Relaxed surfaces of Ca2BiLaTe2 (P-3m1)

Miller indices refer to the conventional cell with roughly a = 4.5 Å, c = 22.5 Å. A slab's termination, or an adsorbate's site, needn't be the most stable one. Unless it was free, the lattice is the bulk crystal's, which may come from another functional.

A (01-14) slab (8 Bi, 16 Ca, 8 La and 16 Te atoms), relaxed in r2SCAN+rVV10:
48
Lattice="4.5886 0 0 0 27.3192 0 0 0 25.5353" pbc="T T F"
Bi 0 0.011 7.675
Bi 0 22.619 7.669
Te 0 4.735 7.909
Te 0 18.01 7.861
La 2.294 20.447 7.909
Ca 2.294 25.085 7.873
La 2.294 2.189 8
Te 0 9.17 8.001
Te 0 13.59 7.955
Ca 2.294 15.785 8.12
Ca 2.294 6.919 8.16
Ca 2.294 11.359 8.188
La 0 22.843 10.945
Ca 0 0.009 11.024
Ca 0 13.653 11.147
Ca 0 18.119 11.073
Te 2.294 20.354 11.105
Bi 2.294 25.013 11.088
Bi 2.294 2.3 11.188
La 0 4.501 11.23
Ca 0 9.187 11.19
Te 2.294 15.896 11.207
Te 2.294 6.988 11.276
Te 2.294 11.429 11.293
Te 0 18.203 14.243
Bi 0 0.012 14.348
Te 0 13.735 14.329
Ca 2.294 20.444 14.345
Te 0 22.643 14.259
La 2.294 25.131 14.305
Bi 0 4.618 14.447
Te 0 9.277 14.43
Ca 2.294 15.978 14.388
Ca 2.294 2.304 14.511
Ca 2.294 11.513 14.462
La 2.294 6.788 14.59
Ca 0 18.272 17.347
Ca 0 13.847 17.416
Ca 0 22.712 17.376
La 0 0.123 17.536
Te 2.294 20.461 17.534
La 0 9.185 17.626
Te 2.294 16.041 17.58
Te 2.294 24.896 17.626
Ca 0 4.546 17.662
Te 2.294 11.621 17.675
Bi 2.294 2.302 17.86
Bi 2.294 7.013 17.867

A (01-13) slab (12 Bi, 24 Ca, 12 La and 24 Te atoms), relaxed in r2SCAN+rVV10:
72
Lattice="9.1772 0 0 -2.2943 25.215 0 0 0 26.1449" pbc="T T F"
Te 2.303 12.237 8.145
Te 6.879 12.241 8.137
Ca 0 10.462 8.16
Ca 4.589 14.278 8.628
Ca 0.005 14.332 8.661
Te 2.305 16.524 8.687
Te 6.875 16.522 8.686
La 0 18.887 8.981
La 4.589 18.887 8.986
Bi 2.293 21.061 9.1
Bi 6.884 21.061 9.102
Ca 0.001 23.412 9.602
Ca 4.587 23.411 9.601
Bi 0.001 0.421 9.668
Bi 4.589 0.429 9.674
La 2.289 2.524 10.21
La 6.89 2.524 10.21
Te 4.589 5.008 10.457
Te 0 5.069 10.45
Ca 2.357 7.13 10.957
Ca 6.821 7.131 10.957
Te 0.002 9.359 10.987
Te 4.587 9.362 11.075
Ca 6.812 11.649 11.255
Ca 2.367 11.651 11.256
Te -0.009 13.875 11.73
Te 4.597 13.911 11.714
Ca 2.283 16.094 11.907
Ca 6.895 16.092 11.872
Te -0.01 18.338 12.116
Te 4.6 18.333 12.118
La 2.295 20.808 12.384
La 6.881 20.8 12.395
Bi -0.001 22.945 12.775
Bi 4.589 22.947 12.775
Ca 0 0 13.072
Ca 4.589 0 13.072
Bi 2.294 2.268 13.37
Bi 6.884 2.27 13.37
La 0.001 4.415 13.75
La 4.588 4.407 13.761
Te 2.283 6.882 14.027
Te 6.893 6.877 14.029
Ca 4.599 9.121 14.238
Ca -0.012 9.123 14.273
Te 2.286 11.304 14.431
Te 6.892 11.34 14.415
Ca 0.071 13.566 14.89
Ca 4.516 13.564 14.889
Te 2.296 15.853 15.07
Te 6.881 15.856 15.158
Ca 0.062 18.084 15.187
Ca 4.526 18.085 15.188
Te 6.883 20.146 15.694
Te 2.294 20.207 15.688
La -0.007 22.691 15.935
La 4.594 22.691 15.935
Ca 2.295 1.804 16.544
Ca 6.882 1.803 16.543
Bi 2.293 24.786 16.471
Bi 6.882 24.794 16.477
Bi -0.001 4.154 17.043
Bi 4.59 4.154 17.045
La 2.294 6.328 17.159
La 6.882 6.328 17.164
Te 0.007 8.693 17.459
Te 4.578 8.691 17.458
Ca 2.294 10.937 17.517
Ca 6.878 10.883 17.484
Te 0.004 12.974 18.008
Te 4.58 12.978 18
Ca 6.882 14.753 17.985
